Relaxed structures from a DFT study of the aqueous equilibrium [Ni(C4H4O6)(H2O)5] ⇌ [Ni(C4H3O6)(H2O)3]⁻ + 2 H2O + H⁺; ligand, in any protonation state: L-tartrate

They can include metastable forms and fragments. Learned potentials proposed many of the starting structures.

A dissolved species (4 C, 14 H, 1 Ni and 11 O atoms, triplet), relaxed in B3LYP-D4 in a continuum of water:
30
pbc="F F F"
Ni 0.072 -1.559 0.437
O -0.828 0.244 0.052
C -0.975 0.733 -1.109
O -1.113 0.077 -2.168
C -0.978 2.265 -1.205
O -0.836 2.671 -2.552
C 0.099 2.937 -0.31
O -0.46 3.349 0.923
C 1.313 2.023 -0.058
O 1.858 1.493 -1.061
O 1.654 1.851 1.145
H -1.953 2.602 -0.808
H 0.457 3.818 -0.872
O -1.562 -2.054 1.664
O 1.749 -1.161 -0.741
O 1.12 -0.665 2.014
O 0.932 -3.423 0.913
O -0.843 -2.411 -1.244
H -0.963 1.869 -3.092
H 0.118 2.954 1.606
H -1.321 -2.402 2.538
H -2.121 -1.28 1.842
H 1.677 -1.561 -1.621
H 1.88 -0.185 -0.9
H 0.572 -0.57 2.809
H 1.37 0.261 1.754
H 0.285 -4.1 1.172
H 1.55 -3.366 1.66
H -1.061 -1.583 -1.755
H -1.694 -2.826 -1.033

A dissolved species (4 C, 10 H, 1 Ni and 9 O atoms, triplet), relaxed in B3LYP-D4 in a continuum of water:
24
pbc="F F F"
Ni 0.937 -0.582 0.008
O 0.178 -0.082 -1.826
C -0.592 0.938 -1.816
O -1.232 1.364 -2.79
C -0.752 1.643 -0.456
O 0.47 1.438 0.265
C -1.947 1.089 0.354
O -3.151 1.595 -0.174
C -2.01 -0.452 0.462
O -0.93 -1.096 0.664
O -3.141 -0.967 0.39
H -0.915 2.719 -0.615
H -1.805 1.45 1.392
O 2.913 -0.17 -0.585
O 1.295 -2.57 -0.532
O 1.686 -0.803 1.949
H 0.395 1.774 1.174
H -3.783 0.851 -0.14
H 3.005 -0.171 -1.552
H 3.212 0.712 -0.308
H 0.523 -3.133 -0.355
H 2.027 -2.985 -0.048
H 1.081 -1.293 2.531
H 2.535 -1.272 2.007

A dissolved species (4 C, 12 H, 1 Ni and 10 O atoms, triplet), relaxed in B3LYP-D4 in a continuum of water:
27
pbc="F F F"
Ni -1.017 0.084 1.023
O -0.773 0.578 -0.988
C -0.233 -0.301 -1.737
O -0.722 -1.419 -2.011
C 1.172 0.024 -2.254
O 1.477 -0.675 -3.443
C 2.248 -0.283 -1.155
O 3.484 0.301 -1.506
C 1.76 0.186 0.219
O 0.942 -0.586 0.82
O 2.129 1.31 0.626
H 1.228 1.1 -2.473
H 2.384 -1.374 -1.128
O -1.116 -0.402 3.058
O -0.328 1.995 1.545
O -3.003 0.733 1.119
O -1.701 -1.822 0.482
H 1.077 -1.559 -3.37
H 3.489 1.204 -1.141
H -0.265 -0.74 3.382
H -1.76 -1.101 3.261
H 0.647 1.952 1.378
H -0.426 2.177 2.493
H -3.092 1.634 1.472
H -3.413 0.765 0.239
H -2.662 -1.91 0.581
H -1.525 -1.872 -0.491

A dissolved species (4 C, 14 H, 1 Ni and 11 O atoms, triplet), relaxed in B3LYP-D4 in a continuum of water:
30
pbc="F F F"
Ni -0.517 -1.424 0.524
O -0.649 0.58 0.126
C -0.787 1.069 -1.037
O -1.362 0.513 -2.002
C -0.181 2.461 -1.26
O -0.117 2.752 -2.643
C 1.211 2.634 -0.594
O 1.084 3.247 0.675
C 1.974 1.302 -0.462
O 2.071 0.586 -1.493
O 2.423 1.015 0.681
H -0.85 3.18 -0.753
H 1.794 3.286 -1.269
O -1.96 -1.174 2.034
O 0.894 -1.76 -0.984
O 1.061 -1.035 1.843
O -0.396 -3.465 1.008
O -2.001 -1.842 -0.898
H -0.656 2.072 -3.088
H 1.567 2.658 1.289
H -1.75 -1.624 2.868
H -2.079 -0.239 2.269
H 1.429 -0.948 -1.199
H 1.536 -2.433 -0.712
H 0.749 -0.703 2.7
H 1.618 -0.305 1.466
H -1.254 -3.921 0.992
H -0.031 -3.639 1.891
H -1.929 -1.019 -1.456
H -2.892 -1.822 -0.516

A dissolved species (4 C, 12 H, 1 Ni and 10 O atoms, triplet), relaxed in B3LYP-D4 in a continuum of water:
27
pbc="F F F"
Ni 0.022 1.019 0.609
O 0.506 -4.039 -1.283
C 0.467 -3.172 -0.383
O 0.238 -3.35 0.845
C 0.72 -1.696 -0.791
O 0.721 -0.918 0.407
C -0.319 -1.202 -1.81
O -1.653 -1.24 -1.293
C -0.03 0.244 -2.264
O -0.169 1.176 -1.4
O 0.321 0.434 -3.441
H 1.713 -1.633 -1.264
H -0.246 -1.849 -2.694
O -0.689 2.982 0.799
O -1.903 0.271 0.89
O 0.3 0.882 2.685
O 2.017 1.69 0.439
H 0.455 -1.57 1.103
H -1.997 -2.146 -1.334
H -0.223 3.525 1.456
H -0.634 3.483 -0.032
H -2 -0.345 0.119
H -2.582 0.955 0.774
H -0.538 0.855 3.176
H 0.805 1.612 3.078
H 2.101 2.658 0.454
H 2.593 1.373 1.154

A dissolved species with 12 outer waters (4 C, 38 H, 1 Ni and 23 O atoms, triplet), relaxed in B3LYP-D4 in a continuum of water:
66
pbc="F F F"
Ni -0.361 -0.4 -0.28
O -1.225 1.433 -0.702
C -1.198 2.002 -1.832
O -1.167 1.428 -2.948
C -1.201 3.538 -1.823
O -0.825 4.04 -3.091
C -0.307 4.143 -0.714
O -1.057 4.359 0.473
C 0.933 3.289 -0.396
O 1.625 2.876 -1.357
O 1.15 3.052 0.829
H -2.236 3.848 -1.591
H 0.054 5.112 -1.102
O -2.088 -1.098 0.683
O 1.494 0.173 -1.047
O 0.294 0.477 1.516
O 0.527 -2.254 0.048
O -0.973 -1.106 -2.181
H -0.852 3.279 -3.7
H -0.511 3.975 1.19
H -1.789 -1.575 1.492
H -2.671 -0.36 1.019
H 1.907 -0.367 -1.776
H 1.629 1.13 -1.251
H -0.363 0.561 2.244
H 0.603 1.389 1.327
H 0.02 -3.052 -0.222
H 0.883 -2.412 0.95
H -1.144 -0.244 -2.649
H -1.834 -1.58 -2.076
O -1.043 -2.166 3.028
H -0.066 -2.239 2.934
H -1.334 -2.976 3.474
O -3.617 3.34 0.797
H -4.077 3.966 1.375
H -2.712 3.713 0.681
O -1.491 0.441 3.636
H -1.212 0.754 4.51
H -1.388 -0.54 3.644
O -0.787 -4.352 -1.173
H -0.285 -4.138 -1.994
H -0.628 -5.29 -0.992
O -3.053 -2.702 -1.359
H -2.892 -2.193 -0.532
H -2.4 -3.433 -1.302
O 1.714 -2.234 2.534
H 2.267 -2.994 2.77
H 2.321 -1.577 2.104
O 2.758 -1.415 -2.79
H 3.387 -1.791 -2.13
H 2.1 -2.12 -2.975
O 3.22 -0.531 1.023
H 3.473 0.356 1.377
H 2.559 -0.302 0.327
O 0.558 -3.098 -3.228
H 0.355 -3.28 -4.158
H -0.005 -2.322 -2.978
O 3.585 2.115 1.709
H 3.6 2.348 2.65
H 2.72 2.46 1.374
O -3.576 0.801 1.846
H -3.571 1.713 1.466
H -2.951 0.833 2.602
O 4.539 -2.157 -0.777
H 4.445 -3.064 -0.449
H 4.172 -1.586 -0.059

A dissolved species with 12 outer waters (4 C, 34 H, 1 Ni and 21 O atoms, triplet), relaxed in B3LYP-D4 in a continuum of water:
60
pbc="F F F"
Ni 0.344 0.416 -0.369
O -0.506 0.614 -2.248
C -1.276 1.625 -2.392
O -1.864 1.937 -3.441
C -1.504 2.455 -1.122
O -0.307 2.403 -0.355
C -2.709 1.902 -0.315
O -3.91 2.223 -0.979
C -2.632 0.396 -0.013
O -1.534 -0.081 0.418
O -3.682 -0.265 -0.156
H -1.738 3.494 -1.398
H -2.674 2.4 0.672
O 2.278 0.866 -1.092
O 0.712 -1.591 -0.685
O 1.2 0.599 1.524
H -0.433 2.809 0.555
H -4.467 1.423 -0.928
H 2.377 1.079 -2.06
H 2.629 1.63 -0.579
H 0.18 -2.23 -0.148
H 1.658 -1.823 -0.566
H 0.486 0.68 2.203
H 1.784 -0.158 1.817
O -1.032 0.768 3.059
H -1.424 0.352 2.265
H -0.932 0.04 3.725
O 0.671 -3.048 3.032
H 0.861 -3.921 3.408
H 0.115 -3.218 2.228
O -0.662 -1.343 4.74
H -0.171 -1.982 4.168
H -0.057 -1.142 5.47
O 0.683 -0.68 -4.282
H 0.896 -1.588 -4.018
H 0.182 -0.291 -3.519
O -3.394 -2.838 0.724
H -3.516 -1.903 0.415
H -3.786 -2.864 1.61
O -1.599 0.317 -5.69
H -0.808 -0.197 -5.434
H -1.733 0.899 -4.906
O 3.457 -1.528 -0.414
H 4.116 -1.89 -1.024
H 3.251 -0.616 -0.728
O -0.607 3.353 2.101
H 0.234 3.709 2.425
H -0.746 2.522 2.606
O 2.769 -1.417 2.281
H 3.111 -1.648 1.392
H 2.096 -2.1 2.508
O -0.754 -3.381 0.747
H -0.677 -4.275 0.379
H -1.731 -3.181 0.76
O 2.543 1.266 -3.739
H 1.986 0.516 -4.06
H 3.441 1.073 -4.049
O 2.83 2.721 0.865
H 2.272 2.05 1.322
H 3.7 2.659 1.288

A dissolved species (4 C, 13 H, 1 Ni and 11 O atoms, charge -1, triplet), relaxed in B3LYP-D4 in a continuum of water:
29
pbc="F F F"
Ni -1.26 -0.869 0.793
O 1.699 1.653 0.838
C 1.06 2.07 -0.164
O -0.042 2.683 -0.134
C 1.655 1.782 -1.555
O 0.754 2.205 -2.562
C 2.031 0.289 -1.748
O 3.406 0.08 -1.49
C 1.18 -0.664 -0.896
O -0.058 -0.41 -0.835
O 1.766 -1.615 -0.324
H 2.599 2.349 -1.637
H 1.806 0.054 -2.805
O -2.675 -1.422 2.377
O -2.753 -1.775 -0.198
O -2.091 1.072 0.664
O -0.228 -2.699 1.085
O 0.085 -0.023 2.188
H 0.006 2.607 -2.077
H 3.457 -0.743 -0.967
H -3.191 -1.685 1.572
H -3.136 -0.65 2.743
H -3.219 -1.146 -0.767
H -1.388 1.714 0.39
H -2.764 1.115 -0.033
H -0.663 -3.415 0.598
H 0.602 -2.49 0.574
H 0.649 -0.697 2.597
H 0.712 0.629 1.773

A dissolved species (4 C, 11 H, 1 Ni and 10 O atoms, charge -1, triplet), relaxed in B3LYP-D4 in a continuum of water:
26
pbc="F F F"
Ni 0.123 -0.864 -0.538
O 1.063 2.443 -1.506
C 0.727 2.743 -0.318
O 0.473 3.911 0.067
C 0.632 1.616 0.757
O 1.268 0.431 0.434
C -0.865 1.378 1.103
O -1.394 0.494 0.095
C -1.067 0.804 2.52
O -0.722 1.532 3.476
O -1.596 -0.346 2.617
H 1.074 2.077 1.661
H -1.416 2.331 1.069
O -1.276 -2.133 -1.513
O 0.282 0.147 -2.363
O 1.735 -2.143 -1.034
O -0.252 -2.098 1.143
H -2.13 -0.003 0.494
H -1.207 -2.136 -2.481
H -1.218 -3.065 -1.246
H 0.655 1.045 -2.071
H 0.962 -0.254 -2.926
H 2.586 -1.715 -0.844
H 1.777 -2.374 -1.976
H 0.57 -2.295 1.618
H -0.785 -1.526 1.764

A dissolved species (4 C, 9 H, 1 Ni and 9 O atoms, charge -1, triplet), relaxed in B3LYP-D4 in a continuum of water:
23
pbc="F F F"
Ni -0.984 0.192 -0.358
O -0.705 -1.724 0.411
C 0.324 -1.691 1.166
O 0.953 -2.703 1.554
C 0.851 -0.287 1.541
O -0.091 0.707 1.333
C 2.155 -0.046 0.721
O 3.224 -0.849 1.197
C 1.98 -0.173 -0.816
O 0.836 0.087 -1.322
O 2.976 -0.483 -1.501
H 1.175 -0.334 2.6
H 2.441 1.005 0.9
O -1.919 -0.548 -2.126
O -2.952 0.313 0.48
O -1.273 2.178 -1.103
H 2.884 -1.757 1.295
H -1.252 -0.79 -2.789
H -2.483 0.107 -2.569
H -2.883 0.545 1.421
H -3.501 1.012 0.089
H -0.569 2.405 -1.733
H -1.187 2.834 -0.392

A dissolved species (4 C, 13 H, 1 Ni and 11 O atoms, charge -1, triplet), relaxed in B3LYP-D4 in a continuum of water:
29
pbc="F F F"
Ni 1.189 0.302 0.551
O -1.189 1.567 -2.317
C -2.289 1.245 -1.756
O -3.381 1.834 -1.949
C -2.254 0.086 -0.719
O -2.012 0.634 0.551
C -1.193 -0.952 -1.156
O 0.106 -0.338 -1.158
C -1.216 -2.287 -0.39
O -0.121 -2.797 -0.001
O -2.34 -2.821 -0.247
H -3.236 -0.418 -0.758
H -1.427 -1.237 -2.198
O -0.199 -0.412 1.928
O 2.584 1.157 -0.765
O 0.08 2.061 0.561
O 2.121 -1.543 0.386
O 2.404 0.955 2.136
H -0.076 0.492 -1.694
H -0.219 -1.381 1.937
H -1.066 -0.094 1.435
H 2.217 1.923 -1.236
H 2.873 0.545 -1.462
H -0.864 1.617 0.544
H 0.151 2.517 1.413
H 1.302 -2.104 0.194
H 2.48 -1.871 1.225
H 2.222 0.484 2.966
H 3.354 0.838 1.976

A dissolved species (4 C, 11 H, 1 Ni and 10 O atoms, charge -1, triplet), relaxed in B3LYP-D4 in a continuum of water:
26
pbc="F F F"
Ni 0.06 -0.429 -0.962
O -0.854 -0.991 3.729
C -0.853 -1.215 2.493
O -0.619 -2.353 1.976
C -1.186 -0.009 1.562
O -1.506 -0.332 0.256
C -0.014 1.012 1.616
O 0.987 0.544 0.694
C -0.473 2.448 1.289
O -0.021 2.99 0.234
O -1.246 2.987 2.111
H -2.033 0.487 2.074
H 0.417 1.041 2.629
O 1.857 -0.428 -2.118
O 0.578 -2.335 -0.297
O -0.377 1.428 -1.869
O -1.012 -1.366 -2.531
H 1.5 1.312 0.387
H 2.513 -1.073 -1.805
H 2.32 0.426 -2.105
H 0.089 -2.391 0.593
H 1.519 -2.418 -0.083
H 0.227 1.653 -2.594
H -0.208 2.102 -1.151
H -1.017 -0.858 -3.358
H -0.647 -2.234 -2.77

A dissolved species (4 C, 13 H, 1 Ni and 11 O atoms, charge -1, triplet), relaxed in B3LYP-D4 in a continuum of water:
29
pbc="F F F"
Ni -1.258 0.68 1.007
O 0.867 0.886 -2.301
C 1.76 0.423 -1.532
O 2.303 1.044 -0.585
C 2.139 -1.054 -1.765
O 1.551 -1.525 -2.96
C 1.715 -1.957 -0.56
O 2.624 -1.83 0.514
C 0.286 -1.61 -0.112
O 0.227 -0.723 0.795
O -0.698 -2.144 -0.673
H 3.236 -1.134 -1.831
H 1.754 -2.996 -0.915
O -2.699 -0.855 0.658
O -2.814 2.135 1.494
O 0.281 2.153 0.97
O -1.483 1.115 -1.045
O -1.399 0.566 3.007
H 0.94 -0.814 -3.24
H 2.363 -1.037 1.014
H -2.118 -1.483 0.15
H -2.924 -1.317 1.481
H -2.527 1.899 2.412
H -2.533 3.053 1.355
H 1.043 1.828 0.425
H 0.645 2.3 1.857
H -0.632 1.068 -1.553
H -2.081 0.493 -1.488
H -0.569 0.838 3.423

A dissolved species (4 C, 9 H, 1 Ni and 9 O atoms, charge -1, triplet), relaxed in B3LYP-D4 in a continuum of water:
23
pbc="F F F"
Ni -0.4 0.541 -0.758
O 1.202 -0.26 -1.827
C 1.595 -1.297 -1.181
O 2.641 -1.929 -1.425
C 0.659 -1.717 -0.016
O -0.654 -1.385 -0.325
C 1.098 -0.926 1.245
O 1.037 0.468 0.884
C 0.132 -1.209 2.413
O 0.176 -2.35 2.926
O -0.632 -0.259 2.762
H 0.805 -2.794 0.184
H 2.125 -1.184 1.548
O 0.029 2.571 -1.136
O -1.71 0.609 -2.398
O -1.87 1.098 0.669
H 0.654 0.938 1.649
H 0.794 2.893 -0.631
H 0.249 2.747 -2.065
H -1.944 -0.288 -2.689
H -2.559 1.036 -2.196
H -1.549 0.652 1.494
H -1.879 2.046 0.874

A dissolved species (4 C, 9 H, 1 Ni and 9 O atoms, charge -1, triplet), relaxed in B3LYP-D4 in a continuum of water:
23
pbc="F F F"
Ni 0.241 -1.178 -0.327
O -1.413 -0.592 0.794
C -1.714 0.643 0.698
O -2.586 1.228 1.365
C -0.88 1.466 -0.303
O -0.449 0.567 -1.328
C 0.34 2.14 0.368
O -0.077 3.283 1.08
C 1.178 1.215 1.28
O 1.434 0.037 0.883
O 1.586 1.717 2.348
H -1.507 2.258 -0.737
H 1.018 2.433 -0.459
O 0.613 -2.81 0.994
O 1.703 -1.684 -1.561
O -1.077 -2.431 -1.466
H 2.483 -1.152 -1.353
H -1.893 -1.967 -1.715
H -0.183 -3.332 1.185
H 1.228 -3.434 0.575
H 0.179 1.005 -1.927
H -0.66 -2.676 -2.308
H 0.435 3.265 1.912

A dissolved species with 12 outer waters (4 C, 33 H, 1 Ni and 21 O atoms, charge -1, triplet), relaxed in B3LYP-D4 in a continuum of water:
59
pbc="F F F"
Ni -0.053 0.485 -0.164
O 0.135 -1.499 0.451
C 1.113 -1.664 1.273
O 1.442 -2.764 1.753
C 1.895 -0.383 1.614
O 1.061 0.727 1.52
C 3.116 -0.238 0.657
O 4.14 -1.151 0.997
C 2.747 -0.373 -0.827
O 1.723 0.249 -1.25
O 3.484 -1.083 -1.547
H 2.312 -0.498 2.63
H 3.469 0.801 0.794
O -1.201 -0.015 -1.831
O -1.901 0.65 0.87
O -0.063 2.544 -0.726
H 4.443 -1.539 0.153
H -0.749 -0.004 -2.71
H -2.009 0.546 -1.93
H -1.668 0.724 1.831
H -2.358 1.484 0.661
H 0.368 2.604 -1.613
H 0.536 2.992 -0.071
O -2.052 -2.782 1.599
H -1.63 -3.659 1.49
H -1.418 -2.202 1.123
O -0.076 -3.303 -1.602
H -0.97 -3.2 -1.964
H -0.025 -2.639 -0.872
O -2.534 3.321 -0.028
H -2.835 4.225 -0.205
H -1.621 3.242 -0.401
O 1.694 -2.153 -3.457
H 1.082 -2.603 -2.83
H 2.382 -1.757 -2.876
O -0.168 -4.857 0.923
H 0.443 -4.155 1.26
H -0.236 -4.634 -0.024
O -3.461 1.53 -1.985
H -3.254 2.237 -1.333
H -3.546 1.99 -2.834
O 1.339 2.204 -3.091
H 0.809 1.657 -3.705
H 1.721 1.511 -2.506
O 0.11 -0.083 -4.24
H 0.717 -0.844 -4.032
H -0.417 -0.366 -5.002
O -1.376 -1.772 4.075
H -2.136 -1.858 4.67
H -1.668 -2.183 3.223
O -1.267 3.568 2.631
H -1.778 3.488 1.801
H -1.236 2.656 2.988
O 1.33 3.35 1.445
H 0.499 3.563 1.924
H 1.406 2.359 1.555
O -0.806 0.85 3.339
H -0.006 0.76 2.73
H -0.997 -0.056 3.679

A dissolved species with 12 outer waters (4 C, 33 H, 1 Ni and 21 O atoms, charge -1, triplet), relaxed in B3LYP-D4 in a continuum of water:
59
pbc="F F F"
Ni -1.061 0.439 -0.156
O -0.744 -1.501 0.567
C 0.316 -1.572 1.276
O 0.752 -2.631 1.782
C 1.095 -0.256 1.446
O 0.233 0.836 1.363
C 2.198 -0.157 0.356
O 3.262 -1.05 0.634
C 1.689 -0.375 -1.076
O 0.594 0.173 -1.415
O 2.396 -1.069 -1.84
H 1.619 -0.288 2.417
H 2.562 0.886 0.396
O -2.348 -0.215 -1.657
O -2.772 0.682 1.075
O -1.186 2.463 -0.846
H 3.537 -1.425 -0.226
H -1.983 -0.268 -2.574
H -3.208 0.266 -1.739
H -2.442 0.849 1.993
H -3.255 1.496 0.816
H -0.916 2.443 -1.797
H -0.455 2.935 -0.366
O -4.744 1.101 -1.834
H -4.519 1.89 -1.287
H -4.897 1.446 -2.727
O -0.099 1.98 -3.339
H -0.659 1.361 -3.85
H 0.392 1.356 -2.76
O -1.375 1.033 3.391
H -0.661 0.995 2.675
H -1.348 1.938 3.736
O 4.972 0.22 2.348
H 4.44 -0.281 1.683
H 5.627 0.709 1.828
O -3.737 2.991 -0.149
H -3.982 3.878 0.152
H -2.796 3.033 -0.45
O -1.317 -0.412 -4.2
H -1.911 -0.774 -4.875
H -0.626 -1.111 -4.041
O 0.501 -2.313 -3.527
H -0.033 -2.729 -2.81
H 1.222 -1.85 -3.044
O 0.905 3.257 0.667
H 0.768 2.325 1.029
H 0.722 3.853 1.407
O -1.047 -3.345 -1.447
H -1.982 -3.362 -1.702
H -0.992 -2.669 -0.729
O 2.831 -2.723 3.581
H 2.484 -3.297 4.28
H 2.092 -2.655 2.928
O 3.114 1.953 3.486
H 3.791 1.351 3.097
H 3.422 2.113 4.39
O -0.116 -5.033 0.675
H -0.501 -4.678 -0.151
H 0.176 -4.213 1.137

A dissolved species with 12 outer waters (4 C, 33 H, 1 Ni and 21 O atoms, charge -1, triplet), relaxed in B3LYP-D4 in a continuum of water:
59
pbc="F F F"
Ni -0.929 0.97 -0.317
O 0.463 -0.028 -1.5
C 0.985 -0.987 -0.84
O 1.871 -1.748 -1.29
C 0.448 -1.139 0.596
O -0.922 -0.86 0.589
C 1.195 -0.098 1.471
O 0.764 1.199 1.043
C 0.918 -0.274 2.973
O 1.243 -1.371 3.494
O 0.377 0.693 3.572
H 0.681 -2.15 0.966
H 2.283 -0.194 1.32
O -0.635 2.9 -1.054
O -2.524 0.633 -1.617
O -2.279 1.857 1.013
H 0.432 1.643 1.849
H -0.475 3.491 -0.289
H 0.096 3.043 -1.711
H -2.301 0.443 -2.568
H -3.111 1.404 -1.638
H -2.406 1.23 1.767
H -1.855 2.673 1.37
O 1.245 3.197 -2.982
H 1.019 3.918 -3.588
H 1.099 2.364 -3.498
O 1.486 -2.145 -4
H 1.728 -2.028 -3.051
H 1.37 -1.225 -4.308
O -1.975 -2.721 -0.953
H -2.939 -2.643 -0.912
H -1.627 -1.989 -0.356
O 0.813 0.711 -4.056
H -0.123 0.611 -4.331
H 0.781 0.401 -3.114
O 0.711 3.446 3.712
H 1.656 3.645 3.625
H 0.66 2.464 3.74
O 0.476 -1.747 6.094
H 0.095 -0.908 6.392
H 0.75 -1.574 5.158
O -1.896 0.003 -4.159
H -1.721 -0.974 -4.031
H -2.614 0.067 -4.805
O -2.371 -0.271 2.725
H -1.732 -0.012 3.409
H -1.793 -0.608 1.977
O -1.273 -2.54 -3.619
H -0.293 -2.493 -3.709
H -1.46 -2.604 -2.65
O 3.265 -3.038 2.572
H 3.029 -3.378 1.68
H 2.521 -2.447 2.826
O -0.765 4.089 1.498
H -1.182 4.949 1.657
H -0.192 3.918 2.289
O 2.675 -3.993 0.003
H 1.916 -4.595 0.025
H 2.342 -3.181 -0.459

A dissolved species with 12 outer waters (4 C, 33 H, 1 Ni and 21 O atoms, charge -1, triplet), relaxed in B3LYP-D4 in a continuum of water:
59
pbc="F F F"
Ni -0.27 0.372 -0.268
O 1.354 -0.652 -1.159
C 1.629 -1.659 -0.415
O 2.662 -2.351 -0.498
C 0.559 -1.966 0.66
O -0.687 -1.561 0.18
C 0.896 -1.128 1.92
O 0.987 0.218 1.454
C -0.219 -1.341 2.963
O -0.237 -2.45 3.545
O -1.06 -0.41 3.157
H 0.597 -3.038 0.914
H 1.854 -1.446 2.359
O 0.4 2.31 -0.693
O -1.546 0.308 -1.959
O -1.788 1.116 1.016
H 0.879 0.879 2.188
H 1.395 2.404 -0.685
H 0.11 2.567 -1.6
H -1.429 -0.61 -2.315
H -2.466 0.293 -1.579
H -1.595 0.597 1.84
H -1.599 2.054 1.245
O 4.538 -1.769 -2.462
H 3.884 -2.011 -1.764
H 4.217 -0.89 -2.751
O -1.18 -2.37 -2.277
H -0.999 -2.185 -1.304
H -2.031 -2.833 -2.296
O 3.115 0.67 -2.721
H 2.46 0.137 -2.202
H 2.607 1.031 -3.487
O 0.466 2.014 3.414
H -0.253 1.392 3.635
H 0.042 2.689 2.839
O 1.737 -4.33 3.281
H 1.032 -3.641 3.362
H 1.741 -4.78 4.138
O -3.863 0.152 -0.546
H -3.355 0.675 0.11
H -3.752 -0.766 -0.192
O -0.699 3.601 1.441
H -0.242 3.362 0.599
H -1.064 4.49 1.322
O 1.619 1.785 -4.762
H 0.788 2.033 -4.29
H 1.344 1.148 -5.438
O 3.065 2.504 -0.735
H 3.379 3.374 -1.024
H 3.207 1.899 -1.511
O -3.204 -2.234 0.712
H -3.41 -1.979 1.637
H -2.232 -2.037 0.607
O -3.61 -1.358 3.374
H -2.696 -0.98 3.404
H -4.198 -0.587 3.379
O -0.572 2.481 -3.248
H -1.08 1.686 -2.952
H -1.227 3.122 -3.561
